Relaxed structures from a DFT study of Al on N's site in a stack of monoclinic HfO2(010) between TiN(001) electrodes

They can include metastable forms and reference structures, such as a clean host or a free molecule. Learned potentials proposed many of the starting structures, and made any amorphous part.

A periodic cell (AlHf56N59O112Ti60), relaxed in r2SCAN:
288
Lattice="10.59 0 0 3.6134 10.0883 0 0.1023 0.1834 29.9502" pbc="T T T"
Ti 3.294 1.378 0.021
Ti 5.707 3.174 0.047
Ti 8.029 4.896 0.026
N 5.959 5.295 0.013
Ti 3.887 5.797 -0.001
N 12.419 6.152 0.018
Ti 6.279 7.409 0.02
Ti 8.65 9.086 0.013
N 6.577 9.474 0.01
N 9.413 0.243 0.055
Ti 7.379 0.654 0.053
N 5.306 1.087 0.073
Ti 9.697 2.355 0.067
Ti 1.476 4.108 0.064
N 10.71 8.661 0.057
Ti 4.476 9.838 0.067
Ti 12.693 8.246 0.158
Ti 9.428 0.277 2.145
N 7.376 0.677 2.132
N 3.265 1.506 2.082
Ti 1.204 1.928 2.085
N 9.744 2.368 2.115
Ti 7.695 2.793 2.111
N 5.638 3.199 2.104
Ti 3.583 3.626 2.061
N 1.522 4.033 2.108
Ti 10.065 4.476 2.111
N 8.005 4.884 2.099
Ti 5.951 5.309 2.097
N 3.894 5.717 2.091
Ti 12.42 6.12 2.132
N 10.37 6.563 2.12
Ti 8.313 6.977 2.103
N 6.27 7.39 2.1
Ti 4.224 7.799 2.091
N 12.737 8.24 2.124
N 8.622 9.077 2.126
Ti 6.583 9.484 2.114
N 4.513 9.911 2.113
Ti 5.318 1.084 2.156
Ti 10.659 8.656 2.164
N 9.434 0.258 4.235
Ti 7.384 0.677 4.247
N 5.324 1.094 4.235
Ti 3.256 1.519 4.221
N 1.208 1.939 4.193
Ti 9.744 2.363 4.219
N 7.691 2.784 4.227
Ti 5.629 3.215 4.222
N 3.575 3.62 4.199
Ti 1.523 4.042 4.204
N 10.057 4.463 4.241
Ti 8.007 4.885 4.23
N 5.947 5.305 4.216
Ti 3.894 5.715 4.221
N 12.428 6.14 4.245
N 8.318 6.978 4.245
Ti 6.26 7.4 4.234
N 4.206 7.816 4.21
Ti 12.738 8.242 4.237
N 6.569 9.497 4.236
Ti 4.516 9.914 4.207
Ti 10.37 6.56 4.265
N 10.681 8.663 4.267
Ti 8.631 9.061 4.252
Ti 9.425 0.255 6.329
Ti 5.329 1.095 6.264
N 3.266 1.521 6.31
Ti 1.215 1.941 6.277
N 9.739 2.357 6.321
Ti 7.67 2.781 6.342
N 5.623 3.202 6.322
Ti 3.564 3.619 6.318
N 1.519 4.04 6.33
N 8.002 4.882 6.341
Ti 5.946 5.296 6.334
N 3.892 5.721 6.328
N 6.264 7.398 6.329
Ti 4.201 7.818 6.322
N 12.745 8.249 6.333
N 4.512 9.923 6.313
N 7.378 0.688 6.359
Ti 10.055 4.466 6.381
Ti 12.423 6.154 6.371
N 10.378 6.562 6.354
Ti 8.343 6.981 6.39
Ti 10.683 8.669 6.397
N 8.629 9.087 6.354
Ti 6.582 9.504 6.379
Ti 3.148 1.569 8.325
Ti 5.604 3.346 8.35
Ti 7.399 0.754 8.447
N 1.207 1.951 8.382
Ti 9.756 2.305 8.379
Ti 1.563 3.991 8.391
Ti 7.946 4.796 8.396
Ti 3.899 5.678 8.394
Ti 10.415 6.549 8.393
Ti 6.205 7.375 8.381
N 4.206 7.816 8.418
Ti 12.815 8.315 8.388
Ti 8.639 9.083 8.392
Ti 4.546 9.945 8.375
N 9.462 0.266 8.48
N 7.653 2.781 8.451
N 3.558 3.597 8.462
N 6.606 9.497 8.55
N 10.054 4.449 8.581
N 5.932 5.321 8.569
N 12.449 6.166 8.572
N 8.349 6.978 8.552
N 10.709 8.67 8.552
Al 5.338 1.443 10.133
O 3.512 1.313 10.45
O 9.935 2.265 10.491
O 3.828 5.454 10.536
O 6.375 7.317 10.521
O 4.569 9.989 10.475
O 7.798 0.68 10.633
O 12.067 4.242 10.631
O 7.944 4.919 10.609
O 12.67 8.372 10.578
O 5.319 3.16 10.691
O 10.456 6.59 10.709
Hf 8.361 6.898 10.705
Hf 10.636 8.986 10.691
Hf 6.421 9.422 10.748
Hf 9.976 4.157 10.757
Hf 12.632 6.323 10.833
O 8.55 8.942 10.959
Hf 9.741 0.343 11.197
Hf 5.725 5.217 11.267
Hf 3.121 3.104 11.411
O 5.238 6.63 12.586
O 1.66 2.555 12.664
O 4.077 4.214 12.835
O 9.708 4.179 12.809
O 12.603 6.157 12.846
O 11.008 9.012 12.815
O 6.264 9.318 12.831
O 4.225 1.674 12.876
O 6.724 4.272 12.903
O 8.51 6.763 12.878
O 3.356 9.107 12.87
O 9.32 1.388 12.95
Hf 4.811 8.047 13.788
Hf 10.717 2.701 13.864
Hf 5.429 3.001 13.899
Hf 9.896 7.815 13.973
Hf 8.243 5.009 14.123
Hf 3.741 0.25 14.251
Hf 2.896 5.203 14.319
Hf 12.676 9.936 14.29
O 5.549 1.179 14.91
O 9.986 6.109 14.927
O 10.74 1.026 15.003
O 4.502 6.26 15.015
O 8.583 8.824 15.142
O 1.503 3.804 15.196
O 4.205 3.726 15.4
O 6.83 3.743 15.354
O 9.438 3.693 15.373
O 11.234 8.719 15.391
O 5.979 8.855 15.354
O 3.317 8.701 15.465
O 7.299 6.234 15.593
O 8.168 1.12 15.714
O 2.811 1.238 15.666
O 12.57 6.199 15.824
Hf 6.458 0.133 16.399
Hf 10.881 5.102 16.435
Hf 5.599 5.181 16.389
Hf 4.722 10.148 16.477
Hf 8.169 2.861 16.846
Hf 7.319 7.902 16.811
Hf 2.874 2.901 16.877
Hf 12.614 7.899 16.927
O 1.152 1.839 17.515
O 6.444 1.818 17.526
O 5.631 6.886 17.515
O 10.864 6.843 17.55
O 8.749 9.282 17.778
O 9.594 4.248 17.892
O 4.31 4.286 17.887
O 3.462 9.313 17.944
O 1.663 4.267 17.95
O 6.95 4.278 17.959
O 6.125 9.316 17.963
O 11.391 9.313 18.002
O 3.802 1.83 18.309
O 9.073 1.813 18.348
O 8.234 6.856 18.311
O 2.956 6.863 18.384
Hf 5.542 2.905 19.011
Hf 10.809 2.878 19.02
Hf 4.693 7.918 19.039
Hf 9.954 7.922 19.003
Hf 8.233 5.114 19.446
Hf 7.394 10.186 19.43
Hf 2.958 5.127 19.464
Hf 12.671 10.182 19.466
O 10.805 1.148 20.093
O 5.527 1.152 20.101
O 4.694 6.175 20.102
O 9.962 6.193 20.115
O 6.828 3.735 20.476
O 1.528 3.752 20.455
O 5.956 8.81 20.463
O 8.602 8.806 20.529
O 11.243 8.789 20.503
O 4.185 3.743 20.572
O 9.462 3.729 20.555
O 3.316 8.793 20.566
O 2.882 1.148 20.901
O 7.303 6.196 20.89
O 12.648 6.194 20.949
O 8.165 1.144 20.973
Hf 1.12 0.146 21.596
Hf 5.618 5.134 21.612
Hf 10.897 5.139 21.579
Hf 10.038 10.211 21.617
Hf 7.312 7.912 21.998
Hf 12.627 7.936 22.035
Hf 2.901 2.844 22.051
Hf 8.229 2.852 22.117
O 1.159 1.866 22.681
O 10.93 6.831 22.744
O 5.579 6.883 22.701
O 6.463 1.797 22.823
O 9.609 4.344 23.025
O 6.945 4.248 23.105
O 1.75 4.259 23.094
O 4.319 4.282 23.107
O 6.126 9.338 23.071
O 8.73 9.34 23.081
O 11.407 9.306 23.123
O 3.447 9.399 23.055
O 8.253 6.859 23.429
O 9.275 1.83 23.545
O 3.741 1.829 23.601
O 2.95 6.964 23.591
Hf 10.884 3.052 24.216
Hf 9.942 7.905 24.17
Hf 4.709 8.107 24.172
Hf 5.465 2.903 24.278
Hf 3.002 5.212 24.552
Hf 8.171 5.155 24.603
Hf 7.342 10.073 24.634
Hf 12.619 10.106 24.66
O 5.201 1.249 25.526
O 11.857 4.799 25.458
O 4.729 6.55 25.524
O 0.912 1.838 25.633
O 9.373 3.781 25.624
O 6.796 3.917 25.606
O 9.619 6.352 25.578
O 8.559 8.719 25.59
O 11.151 8.88 25.571
O 5.865 9.067 25.613
O 4.132 3.951 25.715
O 3.3 8.864 25.693
O 7.98 1.35 25.768
Hf 10.004 10.152 26.627
Hf 6.033 5.437 26.919
Hf 10.52 4.865 27.052
Hf 7.91 2.864 27.225
Hf 8.493 7.276 27.241
Hf 4.553 8.123 27.243
Hf 1.162 1.828 27.626
O 8.131 5.068 27.725
O 6.431 7.365 27.749
O 3.186 1.817 27.795
Hf 3.715 3.746 27.777
O 4.118 5.925 27.844
O 9.877 2.803 27.879
O 5.833 3.517 27.884
O 1.64 4.04 27.876
O 10.386 6.658 27.924
O 4.501 9.992 27.931
O 8.901 9.165 27.981
O 7.324 1.083 28.058
N 4.28 7.997 29.741
N 1.289 2.068 29.887
N 7.805 2.98 29.887
N 3.688 3.792 29.887
N 10.165 4.658 29.937
Ti 10.501 6.764 29.942
N 8.418 7.163 29.862

A periodic cell (AlHf56N59O112Ti60), relaxed in r2SCAN:
288
Lattice="10.59 0 0 3.6134 10.0883 0 0.1023 0.1834 29.9502" pbc="T T T"
Ti 3.257 1.4 0.043
N 10.026 4.487 0.022
Ti 7.993 4.908 0.048
N 5.922 5.313 0.047
Ti 3.852 5.816 0.018
N 12.382 6.168 0.043
Ti 10.358 6.59 0.013
Ti 6.245 7.42 0.046
Ti 8.611 9.1 0.018
N 6.542 9.49 0.035
N 9.374 0.258 0.08
Ti 7.338 0.676 0.071
N 5.269 1.102 0.102
Ti 9.662 2.374 0.09
Ti 5.671 3.196 0.071
Ti 12.032 4.122 0.083
N 10.671 8.677 0.087
Ti 4.439 9.848 0.09
Ti 12.658 8.261 0.187
N 3.223 1.525 2.11
Ti 1.163 1.944 2.111
N 9.701 2.384 2.142
Ti 7.65 2.807 2.147
N 5.594 3.216 2.135
Ti 3.54 3.646 2.083
N 1.481 4.05 2.132
Ti 10.022 4.491 2.138
N 7.962 4.901 2.127
Ti 5.908 5.323 2.126
N 3.852 5.735 2.12
N 10.327 6.581 2.143
Ti 8.273 6.997 2.137
N 6.226 7.408 2.126
Ti 4.179 7.816 2.122
N 8.58 9.096 2.146
Ti 6.541 9.502 2.143
N 4.469 9.928 2.142
Ti 9.383 0.295 2.166
N 7.333 0.696 2.164
Ti 5.274 1.1 2.186
Ti 12.377 6.14 2.161
N 12.693 8.258 2.156
Ti 10.614 8.679 2.194
N 1.156 1.958 4.22
N 3.527 3.638 4.237
Ti 1.475 4.062 4.236
N 4.156 7.835 4.244
Ti 4.464 9.933 4.244
N 9.384 0.277 4.272
Ti 7.334 0.698 4.293
N 5.273 1.117 4.275
Ti 3.207 1.54 4.252
Ti 9.692 2.382 4.251
N 7.639 2.805 4.262
Ti 5.578 3.236 4.259
N 10.007 4.486 4.263
Ti 7.955 4.902 4.266
N 5.898 5.322 4.256
Ti 3.847 5.733 4.26
N 12.379 6.161 4.271
Ti 10.321 6.58 4.29
N 8.268 6.998 4.269
Ti 6.207 7.418 4.266
Ti 12.692 8.264 4.273
N 10.632 8.684 4.294
Ti 8.578 9.086 4.291
N 6.518 9.516 4.264
Ti 5.262 1.128 6.313
N 3.204 1.542 6.349
Ti 1.16 1.968 6.307
N 9.681 2.384 6.349
N 1.466 4.063 6.347
N 4.455 9.948 6.343
Ti 9.365 0.285 6.386
N 7.315 0.708 6.414
Ti 7.61 2.803 6.374
N 5.568 3.222 6.391
Ti 3.515 3.635 6.37
Ti 9.997 4.486 6.397
N 7.941 4.908 6.38
Ti 5.886 5.305 6.384
N 3.841 5.738 6.365
Ti 12.377 6.175 6.39
N 10.318 6.586 6.387
Ti 8.273 7.016 6.399
N 6.205 7.415 6.372
Ti 4.15 7.835 6.36
N 12.688 8.275 6.367
Ti 10.625 8.69 6.415
N 8.571 9.109 6.39
Ti 6.52 9.531 6.397
Ti 3.089 1.594 8.379
N 1.149 1.981 8.407
Ti 9.69 2.36 8.412
Ti 1.477 4.024 8.399
Ti 7.906 4.89 8.441
Ti 3.854 5.698 8.426
Ti 10.334 6.606 8.434
Ti 6.158 7.391 8.442
Ti 12.738 8.318 8.419
Ti 8.565 9.021 8.427
Ti 4.42 9.984 8.398
Ti 7.389 0.757 8.476
N 7.581 2.801 8.475
Ti 5.566 3.326 8.475
N 3.492 3.602 8.535
N 4.149 7.841 8.459
N 6.525 9.546 8.541
N 9.369 0.302 8.62
N 9.987 4.484 8.565
N 5.878 5.32 8.645
N 12.396 6.194 8.576
N 8.289 7.008 8.584
N 10.626 8.723 8.607
O 3.44 1.427 10.471
O 9.731 2.325 10.483
O 6.389 7.453 10.538
O 4.473 10.116 10.522
O 7.082 0.802 10.635
O 5.329 3.156 10.634
O 11.995 4.264 10.561
O 7.947 5.071 10.629
O 3.796 5.396 10.583
O 12.667 8.383 10.579
O 8.5 9.402 10.605
O 10.46 6.483 10.683
Hf 6.34 9.528 10.716
Hf 9.878 4.257 10.761
Hf 12.591 6.338 10.827
Al 5.329 1.305 10.869
Hf 10.6 8.832 10.882
Hf 8.403 7.144 11.006
Hf 9.608 0.366 11.1
Hf 3.107 3.306 11.193
Hf 5.825 5.221 11.223
O 1.811 2.575 12.599
O 5.242 6.565 12.552
O 4.885 1.332 12.671
O 4.101 4.034 12.84
O 9.767 4.16 12.8
O 12.613 6.098 12.825
O 3.453 9.074 12.834
O 11.28 9.146 12.845
O 6.358 9.312 12.786
O 9.399 1.374 12.882
O 6.782 4.214 12.865
O 8.37 6.683 12.997
Hf 4.88 8.024 13.747
Hf 10.841 2.675 13.781
Hf 9.99 7.806 13.832
Hf 5.524 2.954 13.873
Hf 8.298 4.959 14.145
Hf 3.864 0.168 14.229
Hf 12.76 9.911 14.238
Hf 2.977 5.163 14.282
O 10.054 6.078 14.838
O 10.822 1.026 14.954
O 4.576 6.236 14.983
O 5.491 1.229 15.06
O 8.684 8.795 15.07
O 1.577 3.781 15.152
O 6.888 3.705 15.326
O 6.087 8.83 15.307
O 9.526 3.646 15.359
O 4.274 3.715 15.386
O 3.414 8.678 15.434
O 11.312 8.698 15.356
O 2.858 1.224 15.563
O 7.375 6.174 15.633
O 8.208 1.112 15.655
O 12.643 6.167 15.789
Hf 6.534 0.102 16.37
Hf 10.933 5.09 16.368
Hf 5.65 5.152 16.374
Hf 4.794 10.128 16.419
Hf 8.241 2.829 16.821
Hf 2.94 2.866 16.827
Hf 7.385 7.865 16.792
Hf 12.671 7.879 16.875
O 1.229 1.801 17.484
O 10.911 6.821 17.506
O 5.681 6.869 17.49
O 6.552 1.768 17.558
O 8.81 9.246 17.746
O 1.726 4.233 17.911
O 7.008 4.246 17.937
O 9.655 4.234 17.868
O 4.368 4.259 17.875
O 3.521 9.296 17.908
O 6.185 9.293 17.928
O 11.454 9.281 17.981
O 3.873 1.793 18.261
O 9.16 1.783 18.308
O 8.282 6.835 18.31
O 3 6.845 18.358
Hf 5.6 2.871 18.98
Hf 10.875 2.859 18.973
Hf 4.737 7.902 19.002
Hf 10.013 7.892 18.97
Hf 3.004 5.107 19.431
Hf 8.285 5.086 19.422
Hf 7.44 10.164 19.404
Hf 12.725 10.163 19.437
O 5.557 1.133 20.096
O 10.853 1.134 20.071
O 4.737 6.158 20.077
O 10.012 6.169 20.093
O 1.572 3.735 20.433
O 5.996 8.792 20.438
O 6.871 3.711 20.462
O 9.509 3.704 20.536
O 3.356 8.777 20.544
O 8.644 8.783 20.51
O 11.283 8.77 20.486
O 4.226 3.724 20.558
O 2.917 1.131 20.877
O 8.203 1.126 20.949
O 7.346 6.166 20.877
O 12.689 6.172 20.933
Hf 5.649 5.113 21.584
Hf 10.934 5.117 21.557
Hf 4.769 10.217 21.57
Hf 10.075 10.188 21.594
Hf 2.931 2.828 22.026
Hf 7.347 7.889 21.969
Hf 12.658 7.917 22.008
Hf 8.259 2.836 22.09
O 1.189 1.845 22.671
O 10.958 6.812 22.731
O 5.607 6.863 22.682
O 6.495 1.775 22.814
O 9.635 4.327 23.011
O 3.475 9.382 23.036
O 1.776 4.235 23.085
O 6.97 4.224 23.094
O 4.347 4.264 23.097
O 6.157 9.315 23.052
O 8.761 9.321 23.068
O 11.436 9.285 23.112
O 8.278 6.845 23.419
O 9.296 1.814 23.54
O 3.768 1.811 23.586
O 2.978 6.948 23.575
Hf 4.732 8.088 24.142
Hf 10.901 3.034 24.2
Hf 9.968 7.887 24.155
Hf 5.488 2.883 24.257
Hf 3.017 5.196 24.535
Hf 8.181 5.141 24.588
Hf 7.366 10.054 24.61
Hf 12.63 10.097 24.645
O 5.215 1.235 25.521
O 11.87 4.8 25.452
O 4.737 6.547 25.515
O 9.378 3.775 25.617
O 6.797 3.908 25.604
O 9.625 6.343 25.578
O 8.576 8.707 25.585
O 11.162 8.872 25.565
O 5.875 9.062 25.599
O 0.912 1.847 25.651
O 4.141 3.952 25.723
O 3.313 8.858 25.674
O 7.995 1.333 25.782
Hf 10.011 10.139 26.627
Hf 6.017 5.436 26.903
Hf 10.517 4.873 27.031
Hf 7.897 2.866 27.221
Hf 8.478 7.273 27.231
Hf 4.558 8.14 27.211
Hf 1.138 1.836 27.642
O 8.106 5.071 27.732
O 3.16 1.837 27.826
Hf 3.696 3.766 27.785
O 6.419 7.364 27.752
O 9.855 2.816 27.895
O 5.813 3.535 27.903
O 1.617 4.053 27.892
O 4.103 5.947 27.852
O 10.357 6.653 27.941
O 4.477 9.993 27.944
O 8.885 9.165 27.987
O 7.289 1.1 28.071
N 4.247 8.012 29.787
N 1.253 2.083 29.911
N 7.769 2.993 29.922
N 3.655 3.811 29.904
N 8.382 7.176 29.894

A periodic cell (AlHf56N59O112Ti60), relaxed in r2SCAN:
288
Lattice="10.59 0 0 3.6134 10.0883 0 0.1023 0.1834 29.9502" pbc="T T T"
Ti 3.279 1.414 0.031
N 10.047 4.505 0.012
Ti 8.014 4.923 0.04
N 5.942 5.329 0.035
Ti 3.877 5.834 0.009
N 12.403 6.187 0.034
Ti 6.266 7.437 0.037
Ti 8.633 9.115 0.015
N 6.562 9.509 0.025
N 9.396 0.276 0.071
Ti 7.36 0.693 0.06
N 5.287 1.121 0.094
Ti 9.681 2.387 0.079
Ti 5.692 3.214 0.059
Ti 12.049 4.142 0.075
N 10.693 8.693 0.075
Ti 4.464 9.864 0.082
Ti 12.678 8.28 0.179
N 7.357 0.716 2.148
N 3.246 1.545 2.096
Ti 1.186 1.966 2.102
N 9.724 2.406 2.131
Ti 7.673 2.83 2.131
N 5.619 3.237 2.122
Ti 3.566 3.667 2.08
N 1.504 4.072 2.121
Ti 10.045 4.514 2.129
N 7.986 4.922 2.116
Ti 5.932 5.347 2.115
N 3.875 5.757 2.109
N 10.351 6.601 2.134
Ti 8.299 7.015 2.13
N 6.251 7.428 2.117
Ti 4.204 7.837 2.119
N 12.718 8.278 2.144
N 8.604 9.116 2.133
Ti 6.565 9.521 2.133
N 4.494 9.949 2.13
Ti 9.407 0.316 2.159
Ti 5.299 1.121 2.176
Ti 12.397 6.162 2.15
Ti 10.639 8.695 2.184
Ti 3.231 1.566 4.24
N 1.184 1.985 4.205
Ti 9.722 2.409 4.243
N 7.669 2.83 4.249
Ti 5.607 3.264 4.247
N 3.552 3.667 4.218
Ti 1.499 4.091 4.221
Ti 7.982 4.925 4.247
N 5.924 5.348 4.242
Ti 3.872 5.76 4.244
N 4.183 7.86 4.235
Ti 4.495 9.959 4.23
N 9.415 0.302 4.251
Ti 7.365 0.723 4.274
N 5.301 1.141 4.256
N 10.034 4.511 4.256
N 12.405 6.187 4.263
Ti 10.348 6.604 4.295
N 8.294 7.022 4.263
Ti 6.235 7.442 4.257
Ti 12.719 8.286 4.255
N 10.66 8.707 4.284
Ti 8.604 9.106 4.259
N 6.547 9.54 4.253
Ti 9.393 0.311 6.347
Ti 5.303 1.143 6.274
N 3.24 1.574 6.325
Ti 1.188 2.002 6.287
N 9.712 2.411 6.338
Ti 3.54 3.678 6.336
N 1.491 4.097 6.343
Ti 4.18 7.862 6.343
N 4.488 9.976 6.33
N 7.352 0.736 6.387
Ti 7.642 2.825 6.362
N 5.599 3.25 6.36
Ti 10.024 4.516 6.394
N 7.972 4.939 6.374
Ti 5.921 5.342 6.37
N 3.869 5.773 6.36
Ti 12.402 6.205 6.386
N 10.346 6.619 6.389
Ti 8.305 7.053 6.398
N 6.238 7.452 6.364
N 12.716 8.305 6.358
Ti 10.643 8.729 6.405
N 8.604 9.142 6.387
Ti 6.572 9.556 6.388
Ti 3.096 1.652 8.331
N 1.176 2.017 8.388
Ti 9.74 2.389 8.402
Ti 5.594 3.38 8.412
Ti 1.512 4.072 8.405
Ti 7.928 4.906 8.448
Ti 3.882 5.739 8.435
Ti 10.359 6.632 8.421
Ti 6.19 7.435 8.426
N 4.18 7.875 8.441
Ti 12.756 8.355 8.42
Ti 4.491 9.991 8.392
N 9.438 0.32 8.511
Ti 7.457 0.774 8.462
N 7.62 2.832 8.46
N 3.522 3.66 8.476
Ti 8.612 9.079 8.492
N 6.577 9.591 8.546
N 10.017 4.516 8.589
N 5.903 5.373 8.616
N 12.417 6.226 8.586
N 8.307 7.028 8.558
N 10.664 8.75 8.579
Al 5.262 1.353 10.249
O 3.38 1.474 10.407
O 9.859 2.323 10.491
O 6.413 7.558 10.515
O 4.524 10.066 10.467
O 7.653 0.744 10.604
O 5.334 3.131 10.619
O 12.019 4.309 10.595
O 7.933 5.039 10.603
O 3.813 5.449 10.586
O 12.593 8.426 10.554
Hf 9.918 4.231 10.802
O 10.424 6.619 10.752
Hf 10.479 9.017 10.841
Hf 6.384 9.604 10.794
Hf 12.6 6.386 10.857
Hf 8.307 7.09 10.936
Hf 9.642 0.356 11.168
Hf 3.12 3.271 11.348
Hf 5.785 5.122 11.329
O 8.87 8.767 12.209
O 5.46 6.589 12.593
O 1.76 2.741 12.7
O 4.287 1.615 12.816
O 9.746 4.107 12.819
O 4.201 4.218 12.808
O 12.657 6.098 12.835
O 3.415 9.04 12.82
O 6.177 9.377 12.818
O 9.371 1.347 12.932
O 6.801 4.093 12.872
O 8.466 6.51 12.943
O 11.293 9.008 12.874
Hf 9.887 7.829 13.849
Hf 4.838 7.991 13.767
Hf 10.775 2.654 13.867
Hf 5.472 2.908 13.886
Hf 3.836 0.144 14.178
Hf 8.274 4.915 14.159
Hf 12.712 9.844 14.248
Hf 2.914 5.101 14.31
O 5.641 1.08 14.848
O 10.84 0.952 14.943
O 9.984 6.092 14.909
O 4.52 6.176 14.969
O 1.527 3.739 15.231
O 8.627 8.745 15.179
O 6.025 8.762 15.315
O 4.223 3.644 15.372
O 9.493 3.606 15.375
O 6.844 3.665 15.364
O 3.361 8.628 15.439
O 11.253 8.651 15.383
O 2.911 1.143 15.634
O 7.317 6.143 15.625
O 8.232 1.043 15.719
O 12.603 6.137 15.802
Hf 5.613 5.124 16.371
Hf 10.887 5.083 16.398
Hf 4.777 10.081 16.43
Hf 10.113 10.139 16.377
Hf 2.896 2.822 16.846
Hf 8.193 2.785 16.831
Hf 7.358 7.839 16.791
Hf 12.639 7.85 16.895
O 1.182 1.767 17.485
O 6.466 1.753 17.51
O 5.643 6.831 17.495
O 10.899 6.792 17.552
O 8.784 9.231 17.79
O 1.685 4.202 17.945
O 4.326 4.226 17.867
O 9.614 4.205 17.879
O 3.493 9.265 17.915
O 6.162 9.254 17.942
O 6.968 4.215 17.96
O 11.425 9.258 17.998
O 3.824 1.776 18.306
O 8.26 6.805 18.31
O 9.101 1.77 18.351
O 2.977 6.816 18.368
Hf 5.566 2.85 18.986
Hf 10.843 2.835 18.985
Hf 4.717 7.87 19.007
Hf 9.984 7.874 18.991
Hf 2.975 5.076 19.436
Hf 8.256 5.06 19.426
Hf 7.422 10.131 19.409
Hf 12.703 10.135 19.448
O 5.553 1.105 20.093
O 10.84 1.104 20.072
O 4.715 6.128 20.083
O 9.98 6.149 20.112
O 5.977 8.766 20.447
O 1.547 3.707 20.452
O 6.847 3.684 20.476
O 9.487 3.682 20.547
O 11.265 8.747 20.5
O 8.627 8.76 20.531
O 4.205 3.699 20.56
O 3.339 8.75 20.554
O 2.91 1.099 20.9
O 7.323 6.146 20.884
O 12.668 6.149 20.941
O 8.194 1.098 20.971
Hf 5.631 5.093 21.586
Hf 10.913 5.1 21.562
Hf 4.755 10.196 21.573
Hf 10.058 10.174 21.602
Hf 2.914 2.804 22.028
Hf 7.329 7.869 21.975
Hf 12.642 7.897 22.013
Hf 8.241 2.818 22.095
O 1.173 1.825 22.677
O 5.59 6.844 22.688
O 10.947 6.792 22.744
O 6.477 1.761 22.82
O 9.618 4.314 23.02
O 3.461 9.367 23.042
O 1.762 4.215 23.093
O 4.331 4.248 23.096
O 6.957 4.21 23.103
O 6.146 9.297 23.061
O 8.749 9.312 23.08
O 11.423 9.267 23.119
O 8.269 6.835 23.426
O 9.286 1.801 23.546
O 3.755 1.802 23.598
O 2.968 6.936 23.586
Hf 4.724 8.075 24.143
Hf 10.891 3.018 24.2
Hf 9.96 7.88 24.158
Hf 5.478 2.878 24.261
Hf 3.002 5.18 24.529
Hf 8.179 5.13 24.585
Hf 7.361 10.047 24.611
Hf 12.623 10.082 24.644
O 5.21 1.232 25.524
O 11.862 4.796 25.454
O 4.75 6.544 25.52
O 9.374 3.766 25.623
O 6.795 3.91 25.608
O 9.622 6.336 25.581
O 8.573 8.703 25.592
O 11.156 8.864 25.571
O 5.869 9.056 25.605
O 0.925 1.845 25.65
O 4.135 3.949 25.722
O 3.309 8.852 25.681
O 7.995 1.329 25.78
Hf 10.013 10.143 26.625
Hf 6.028 5.445 26.906
Hf 10.518 4.877 27.031
Hf 7.907 2.87 27.215
Hf 8.487 7.278 27.23
Hf 4.571 8.152 27.202
Hf 1.153 1.847 27.636
O 8.123 5.077 27.733
O 3.176 1.849 27.828
Hf 3.705 3.78 27.778
O 6.432 7.373 27.755
O 9.869 2.821 27.893
O 5.823 3.542 27.901
O 1.629 4.065 27.89
O 4.114 5.959 27.854
O 10.373 6.665 27.934
O 4.492 10.005 27.941
O 8.893 9.173 27.988
O 7.299 1.106 28.067
N 4.268 8.029 29.787
N 1.273 2.1 29.907
N 7.789 3.008 29.909
N 3.673 3.829 29.899
Ti 10.482 6.792 29.945
N 8.404 7.192 29.888
